Relaxed structures from a DFT study of an O vacancy holding one H in amorphous In-Ga-Zn oxide (In:Ga:Zn = 1:3:2)

They can include metastable forms and reference structures, such as a clean host or a free molecule. Learned potentials proposed many of the starting structures, and made any amorphous part.

A periodic cell (Ga36HIn12O95Zn24, charge +1), relaxed in HSE06:
168
Lattice="12.8947 0 0 0 12.8947 0 0 0 12.8947" pbc="T T T"
O 11.581 0.135 0.122
O 9.689 2.849 0.202
Ga 10.634 4.438 0.227
O 6.596 10.053 0.162
O 9.304 10.673 0.163
O 11.163 8.415 0.304
O 6.286 6.89 0.476
O 3.26 7.407 0.617
O 6.276 12.68 0.568
O 7.082 2.883 0.811
Zn 3.463 3.204 0.751
Ga 0.704 4.937 0.825
O 12.216 3.73 0.933
In 5.093 8.516 0.991
O 4.125 10.39 1.108
O 0.855 9.727 1.213
Zn 2.291 11.173 1.171
Ga 7.638 11.449 1.314
Ga 6.149 1.372 1.44
In 6.734 4.99 1.409
O 10.283 5.709 1.516
O 0.283 6.6 1.515
O 8.928 0.037 1.583
Ga 10.016 9.622 1.59
O 2.205 4.371 1.666
Ga 11.456 7.116 1.665
Zn 1.783 7.94 1.687
Ga 10.723 12.568 1.71
O 0.841 1.491 1.907
O 4.5 2.014 2.022
Zn 8.816 2.002 2.021
O 11.225 10.88 2.212
O 8.349 9.906 2.404
In 12.182 2.554 2.832
O 5.128 4.66 2.773
Zn 4.633 11.429 2.805
O 2.875 12.226 2.799
O 10.909 8.357 2.894
Zn 2.404 1.177 2.974
O 7.108 1.543 3.04
O 7.919 5.409 3.042
O 4.949 7.858 3.023
O 6.51 11.595 3.118
O 11.235 0.627 3.197
O 10.018 3.168 3.249
Ga 9.687 5.013 3.173
In 12.705 9.818 3.254
Ga 1.925 4.348 3.459
O 1.439 8.542 3.539
Ga 4.703 3.021 3.591
Ga 4.521 6.183 3.626
O 0.123 4.305 3.72
O 2.861 2.872 4.02
O 2.719 5.924 3.957
Ga 7.651 10.359 4.057
O 0.673 11.532 4.133
O 10.8 5.909 4.325
Ga 7.26 0.385 4.419
Ga 12.435 0.041 4.481
Zn 4.554 8.896 4.591
O 0.191 1.705 4.66
O 4.056 10.742 4.688
O 8.496 11.915 4.711
Zn 7.227 5.713 4.836
Ga 1.829 7.338 4.837
Ga 2.407 11.593 4.875
In 10.479 7.857 5.027
O 5.46 2.495 5.132
O 8.986 9.41 5.225
O 11.67 9.639 5.182
Zn 9.508 2.877 5.293
Ga 12.258 5.014 5.284
O 5.354 5.971 5.272
O 6.425 9.526 5.446
O 2.707 0.404 5.547
O 8.285 4.356 5.748
O 0.417 6.597 5.691
In 10.092 11.098 5.705
O 8.143 1.515 5.758
O 8.332 6.982 5.789
O 3.365 7.867 5.756
O 6.064 12.745 5.907
O 11.746 12.251 6.087
In 1.433 2.177 6.189
O 10.875 3.982 6.206
Zn 6.904 3.158 6.251
Zn 5.261 10.98 6.276
In 4.424 1.185 6.382
Ga 7.739 8.558 6.378
Zn 12.855 10.381 6.512
O 1.822 10.609 6.484
O 0.465 4.082 6.615
Ga 4.315 6.577 6.703
Zn 9.473 5.581 6.823
O 10.819 7.131 6.965
O 3.173 2.653 7.111
In 7.657 0.118 7.317
Zn 1.122 5.768 7.404
O 3.07 5.513 7.515
Ga 11.812 3.162 7.629
O 9.316 11.711 7.575
O 0.075 1.659 7.731
Zn 11.418 0.257 7.802
O 4.291 10.921 7.936
O 10.345 1.862 8.016
O 6.311 3.752 7.978
O 5.498 7.025 8.038
Ga 2.647 10.108 8.043
O 8.28 8.867 8.128
Ga 11.876 7.758 8.317
O 12.421 9.568 8.263
Ga 3.16 3.929 8.388
O 5.017 1.007 8.466
Zn 6.726 5.524 8.596
O 2.947 8.414 8.633
O 6.813 11.419 8.622
O 8.695 5.899 8.753
Ga 8.441 10.613 8.796
H 4.15 0.876 8.904
O 7.625 1.384 8.897
O 0.383 6.717 8.873
O 11.656 4.249 9.085
Ga 6.095 2.409 9.23
Ga 8.938 7.64 9.386
O 12.204 12.384 9.383
Zn 0.582 1.031 9.538
Ga 9.305 1.785 9.508
O 1.733 3.568 9.489
Ga 4.523 7.793 9.484
Ga 5.268 10.858 9.525
Ga 12.87 10.717 9.667
O 1.84 10.76 9.65
O 2.491 0.612 9.834
O 4.332 3.401 9.755
O 10.713 7.677 9.763
Zn 10.028 4.883 9.867
Zn 1.696 7.634 9.986
O 5.457 9.177 10.207
O 9.105 10.467 10.423
O 9.128 3.312 10.508
O 6.119 5.819 10.481
Zn 2.823 2.36 10.644
In 0.153 4.219 10.607
O 3.408 6.754 10.584
Ga 2.842 11.965 10.793
O 9.78 0.643 10.856
O 6.446 2.899 11.039
Ga 5.244 4.326 11.072
O 8.204 7.819 11.072
O 12.737 2.116 11.215
Zn 11.625 7.216 11.388
O 12.124 10.527 11.354
O 0.486 8.049 11.475
In 10.417 11.707 11.512
O 11.23 5.284 11.582
Ga 7.181 6.535 11.805
Zn 8.03 9.619 11.832
Zn 10.93 1.728 11.978
Ga 8.034 3.248 12.037
O 1.393 5.223 12.034
Ga 3.093 6.085 12.251
O 1.856 12.067 12.38
O 2.631 2.031 12.452
Zn 5.15 11.33 12.498
O 4.33 4.682 12.59
O 8.028 5.059 12.554
Ga 12.784 9.362 12.592
In 0.857 1 12.812

A periodic cell (Ga36HIn12O95Zn24, charge +1), relaxed in r2SCAN:
168
Lattice="12.8947 0 0 0 12.8947 0 0 0 12.8947" pbc="T T T"
O 11.585 0.151 0.137
O 6.596 10.084 0.086
O 9.339 10.677 0.104
Ga 10.588 4.467 0.222
O 9.668 2.854 0.277
O 11.176 8.389 0.309
O 6.286 6.902 0.471
O 6.235 12.707 0.51
O 3.244 7.408 0.61
O 7.069 2.901 0.814
Ga 0.682 4.93 0.832
Zn 3.566 3.305 0.851
O 12.179 3.743 0.927
In 5.092 8.534 0.963
O 4.095 10.391 1.075
O 0.866 9.713 1.235
Zn 2.263 11.158 1.226
Ga 7.589 11.425 1.278
Ga 6.176 1.365 1.445
In 6.735 5 1.408
O 8.893 0.032 1.517
O 10.255 5.715 1.541
O 0.293 6.594 1.538
Ga 10.021 9.609 1.537
O 2.187 4.351 1.669
Ga 11.459 7.094 1.705
Zn 1.803 7.929 1.727
Ga 10.675 12.551 1.703
O 0.867 1.562 1.845
O 4.52 2.013 1.999
Zn 8.824 1.99 2.042
O 11.224 10.874 2.177
O 8.358 9.83 2.33
O 5.083 4.638 2.737
In 12.154 2.557 2.806
Zn 4.586 11.447 2.806
O 2.832 12.24 2.809
O 10.921 8.36 2.909
O 4.931 7.841 2.992
O 6.459 11.424 2.951
O 7.13 1.511 3.051
O 7.9 5.394 3.069
O 11.215 0.626 3.187
Zn 2.222 1.144 3.164
Ga 9.672 4.995 3.203
O 10.009 3.151 3.291
In 12.663 9.791 3.273
Ga 1.913 4.339 3.475
Ga 4.697 2.988 3.595
Ga 4.509 6.168 3.606
O 1.433 8.543 3.561
O 0.107 4.293 3.73
O 2.858 2.873 4.04
O 2.702 5.927 3.955
Ga 7.637 10.34 3.972
O 0.637 11.51 4.135
O 10.802 5.921 4.32
Ga 12.396 0.018 4.479
Ga 7.321 0.448 4.511
Zn 4.546 8.883 4.548
O 8.533 11.936 4.479
O 0.334 1.624 4.552
O 4.006 10.713 4.663
Zn 7.216 5.707 4.859
Ga 1.826 7.339 4.86
Ga 2.369 11.56 4.885
In 10.424 7.869 5.041
O 5.476 2.475 5.122
O 8.925 9.441 5.208
O 11.603 9.66 5.206
Ga 12.243 5.025 5.29
O 5.347 5.971 5.257
Zn 9.484 2.853 5.366
O 6.375 9.499 5.405
O 2.696 0.387 5.52
O 0.42 6.591 5.728
In 9.991 11.167 5.698
O 8.281 4.36 5.773
O 8.332 6.993 5.79
O 3.361 7.893 5.761
O 6.068 12.642 5.788
O 8.121 1.522 5.861
O 11.7 12.269 6.09
In 1.428 2.143 6.214
O 10.876 3.976 6.196
Zn 5.221 10.945 6.234
Zn 6.857 3.188 6.279
In 4.425 1.148 6.396
Ga 7.687 8.568 6.362
Zn 12.803 10.357 6.518
O 1.774 10.602 6.495
O 0.467 4.06 6.614
Ga 4.329 6.607 6.693
Zn 9.46 5.574 6.845
O 10.823 7.087 6.968
O 3.169 2.637 7.123
Zn 1.144 5.734 7.414
In 7.342 0.202 7.517
O 3.093 5.528 7.501
O 9.17 11.812 7.535
Ga 11.82 3.163 7.627
O 0.057 1.621 7.744
Zn 11.316 0.241 7.798
O 4.295 10.859 7.919
O 10.372 1.907 8.013
O 6.307 3.866 7.983
O 5.514 7.093 8.018
Ga 2.633 10.066 8.024
O 8.266 8.899 8.103
O 5.422 1.051 8.174
Ga 11.889 7.688 8.324
O 12.444 9.498 8.267
Ga 3.203 3.94 8.364
Zn 6.738 5.607 8.592
O 2.914 8.37 8.626
O 8.694 5.94 8.761
Ga 8.441 10.654 8.778
O 6.783 11.413 8.806
O 0.379 6.619 8.922
O 7.739 1.478 9.056
O 11.63 4.265 9.074
Ga 6.14 2.446 9.18
Ga 8.943 7.696 9.375
O 12.07 12.306 9.385
O 1.759 3.619 9.483
Ga 4.505 7.761 9.496
Zn 0.408 0.996 9.582
Ga 9.409 1.857 9.554
O 1.825 10.725 9.644
Ga 5.202 10.825 9.564
O 4.345 3.359 9.743
Ga 12.857 10.67 9.658
O 10.72 7.647 9.768
Zn 10.029 4.961 9.879
O 2.252 0.573 9.978
Zn 1.679 7.62 9.988
O 5.365 9.155 10.288
O 9.21 10.409 10.357
Zn 2.819 2.299 10.484
O 6.083 5.883 10.473
O 9.254 3.361 10.607
In 0.158 4.32 10.558
O 3.378 6.691 10.553
Ga 2.834 11.919 10.776
O 9.852 0.682 10.885
O 6.474 2.969 11.02
Ga 5.239 4.351 11.041
O 8.206 7.85 11.063
O 12.749 2.148 11.246
Zn 11.584 7.248 11.432
O 12.205 10.544 11.392
O 0.489 8.015 11.481
In 10.467 11.716 11.453
O 11.231 5.319 11.596
Ga 7.186 6.559 11.797
Zn 8.064 9.66 11.79
Zn 10.919 1.792 12.041
Ga 8.035 3.264 12.045
O 1.406 5.184 12.051
Ga 3.077 6.089 12.247
O 2.826 1.993 12.447
Zn 5.112 11.333 12.486
O 1.967 12.141 12.455
H 3.305 1.165 12.603
O 4.33 4.692 12.577
O 8.057 5.088 12.552
Ga 12.814 9.334 12.611
In 0.758 0.94 12.802

A periodic cell (Ga36HIn12O95Zn24, charge +1), relaxed in HSE06:
168
Lattice="12.8947 0 0 0 12.8947 0 0 0 12.8947" pbc="T T T"
O 11.586 0.14 0.146
O 6.596 10.06 0.114
O 9.334 10.669 0.117
Ga 10.6 4.465 0.231
O 9.678 2.861 0.271
O 11.169 8.399 0.311
O 6.278 6.887 0.481
O 6.253 12.701 0.521
O 3.244 7.4 0.603
O 7.092 2.897 0.825
Zn 3.562 3.298 0.841
Ga 0.683 4.934 0.832
O 12.185 3.747 0.936
In 5.083 8.514 0.978
O 4.094 10.37 1.084
O 0.853 9.717 1.218
Zn 2.267 11.151 1.221
Ga 7.593 11.414 1.296
Ga 6.194 1.361 1.449
In 6.757 4.998 1.42
O 8.903 0.024 1.528
O 10.267 5.715 1.543
O 0.283 6.593 1.527
Ga 10.029 9.613 1.549
O 2.179 4.34 1.665
Ga 11.457 7.103 1.693
Zn 1.784 7.935 1.698
Ga 10.681 12.548 1.711
O 0.859 1.557 1.835
O 4.546 2.024 1.987
Zn 8.829 1.989 2.046
O 11.233 10.873 2.182
O 8.375 9.834 2.348
O 5.106 4.642 2.74
In 12.165 2.555 2.801
Zn 4.579 11.423 2.813
O 2.829 12.236 2.815
O 10.931 8.36 2.907
O 4.928 7.832 2.998
O 6.458 11.402 2.951
O 7.137 1.496 3.058
O 7.918 5.404 3.062
O 11.231 0.634 3.181
Zn 2.204 1.137 3.169
Ga 9.685 5 3.203
O 10.021 3.158 3.291
In 12.667 9.794 3.274
Ga 1.916 4.329 3.468
O 1.415 8.532 3.545
Ga 4.706 2.988 3.583
Ga 4.509 6.16 3.608
O 0.114 4.273 3.736
O 2.704 5.915 3.939
O 2.871 2.87 4.019
Ga 7.64 10.345 3.979
O 0.638 11.505 4.144
O 10.8 5.928 4.327
Ga 12.4 0.015 4.472
Ga 7.33 0.456 4.528
O 0.362 1.607 4.543
O 8.529 11.937 4.492
Zn 4.561 8.869 4.567
O 3.999 10.699 4.666
Zn 7.222 5.723 4.849
Ga 1.825 7.328 4.833
Ga 2.374 11.567 4.891
In 10.431 7.881 5.031
O 5.473 2.488 5.119
O 8.934 9.446 5.212
O 11.596 9.675 5.192
Ga 12.245 5.022 5.285
O 5.345 5.97 5.257
Zn 9.482 2.873 5.371
O 6.387 9.505 5.414
O 2.708 0.385 5.538
O 0.425 6.579 5.699
O 3.357 7.863 5.745
In 9.98 11.171 5.709
O 8.277 4.371 5.762
O 8.33 7.008 5.785
O 6.067 12.655 5.79
O 8.124 1.526 5.874
O 11.675 12.284 6.072
In 1.423 2.142 6.213
O 10.877 3.994 6.212
Zn 5.219 10.958 6.226
Zn 6.862 3.191 6.283
In 4.426 1.172 6.39
Ga 7.703 8.58 6.366
Zn 12.797 10.371 6.507
O 1.768 10.612 6.495
O 0.464 4.058 6.611
Ga 4.318 6.587 6.693
Zn 9.457 5.596 6.833
O 10.814 7.125 6.955
O 3.155 2.639 7.118
Zn 1.136 5.751 7.399
In 7.331 0.199 7.52
O 3.083 5.511 7.504
O 9.134 11.791 7.526
Ga 11.827 3.184 7.637
O 0.062 1.641 7.736
Zn 11.346 0.271 7.782
O 4.284 10.874 7.914
O 10.385 1.921 8.034
O 6.356 3.86 8.001
O 5.487 7.072 8.027
Ga 2.625 10.088 8.024
O 8.252 8.896 8.115
O 5.433 1.077 8.151
Ga 11.87 7.728 8.312
O 12.409 9.536 8.257
Ga 3.183 3.929 8.37
Zn 6.739 5.61 8.609
O 2.908 8.393 8.612
O 8.707 5.941 8.766
Ga 8.415 10.653 8.784
O 6.766 11.421 8.808
O 0.372 6.681 8.872
O 7.741 1.446 9.07
O 11.663 4.267 9.097
Ga 6.16 2.444 9.183
Ga 8.939 7.692 9.383
O 12.099 12.328 9.354
O 1.767 3.601 9.513
Ga 4.484 7.783 9.481
Zn 0.437 0.993 9.568
Ga 9.407 1.837 9.56
O 1.808 10.727 9.643
Ga 12.841 10.69 9.65
Ga 5.185 10.837 9.555
O 4.356 3.359 9.728
O 10.714 7.675 9.764
Zn 10.037 4.936 9.879
O 2.273 0.568 9.971
Zn 1.668 7.631 9.972
O 5.349 9.168 10.268
O 9.173 10.429 10.368
Zn 2.856 2.281 10.491
O 6.089 5.864 10.488
O 9.245 3.344 10.606
In 0.161 4.252 10.599
O 3.367 6.72 10.551
Ga 2.827 11.911 10.77
O 9.87 0.663 10.881
O 6.473 2.959 11.03
Ga 5.241 4.337 11.037
O 8.192 7.838 11.065
O 12.756 2.129 11.265
Zn 11.6 7.231 11.407
O 12.18 10.56 11.38
O 0.477 8.039 11.473
In 10.435 11.702 11.477
O 11.237 5.307 11.603
Ga 7.177 6.552 11.808
Zn 8.056 9.645 11.804
Ga 8.037 3.267 12.049
O 1.389 5.194 12.048
Zn 10.914 1.768 12.053
Ga 3.07 6.091 12.23
O 2.826 1.974 12.449
O 4.298 4.681 12.545
Zn 5.13 11.32 12.518
O 1.97 12.147 12.453
H 3.29 1.145 12.613
O 8.048 5.085 12.561
Ga 12.79 9.348 12.599
In 0.754 0.924 12.809
